Relaxed surfaces of BiS2La9P6 (R-3)

Miller indices refer to the conventional cell with roughly a = 7.5 Å, c = 31.6 Å. A slab's termination, or an adsorbate's site, needn't be the most stable one. Unless it was free, the lattice is the bulk crystal's, which may come from another functional.

A (2-1-16) slab (4 Bi, 36 La, 24 P and 8 S atoms), relaxed in r2SCAN:
72
Lattice="12.914 0 0 4.3047 12.9688 0 0 0 25.0843" pbc="T T F"
Bi 10.764 10.826 7.516
La 12.913 0.086 7.923
P 2.124 2.157 8.027
P 6.458 2.152 7.992
P 10.789 2.162 8.026
P 2.19 6.48 8.02
P 6.419 6.483 8.002
P 10.762 6.453 8.029
S 6.407 10.828 8.026
S 15.117 10.826 8.026
La 4.233 0.129 8.082
La 8.683 0.132 8.085
La 4.305 4.354 8.097
La 8.612 4.354 8.099
La 8.557 8.49 8.081
La 12.967 8.488 8.082
La 4.304 8.574 8.149
La 12.913 4.347 8.155
La 6.457 2.23 10.892
Bi 0 0.003 11.015
La 2.224 2.305 11.036
La 10.691 2.304 11.038
P 4.325 4.337 11.025
P 8.584 4.336 11.022
La 6.456 6.486 11.047
La 10.765 6.478 11.043
P 4.303 8.643 11.003
P 8.64 8.635 10.979
P 12.885 8.635 10.982
La 6.526 10.655 11.036
La 10.762 10.736 11.025
La 14.996 10.657 11.036
S 8.622 12.958 10.974
S 12.901 12.959 10.977
P 12.918 4.312 11.081
La 2.15 6.481 11.057
La 4.236 4.457 14.049
La 8.679 4.455 14.048
La 4.306 8.626 14.037
La 8.611 8.631 14.028
La 12.911 8.634 14.042
P 10.758 10.8 14.003
La 8.538 12.807 14.048
La 12.985 12.808 14.047
Bi 6.457 2.141 14.07
S 2.139 2.154 14.11
S 10.774 2.153 14.108
La 12.913 4.376 14.059
P 6.458 6.469 14.081
P 10.791 6.477 14.103
P 15.036 6.477 14.105
P 6.436 10.775 14.059
P 15.092 10.776 14.062
La 4.305 12.882 14.192
La 6.458 6.538 16.935
La 10.763 10.765 16.929
La 2.224 2.014 17.002
La 10.688 2.011 16.999
La 2.205 6.622 17.003
La 10.709 6.624 17.002
La 6.456 10.758 16.987
La 15.064 10.758 16.985
S 4.355 4.284 17.058
S 8.558 4.286 17.058
P 4.343 8.629 17.082
P 8.572 8.632 17.065
P 12.913 8.659 17.055
P 4.303 12.96 17.093
P 8.637 12.955 17.057
P 12.887 12.95 17.058
La 6.458 2.057 17.161
Bi 12.912 4.286 17.568
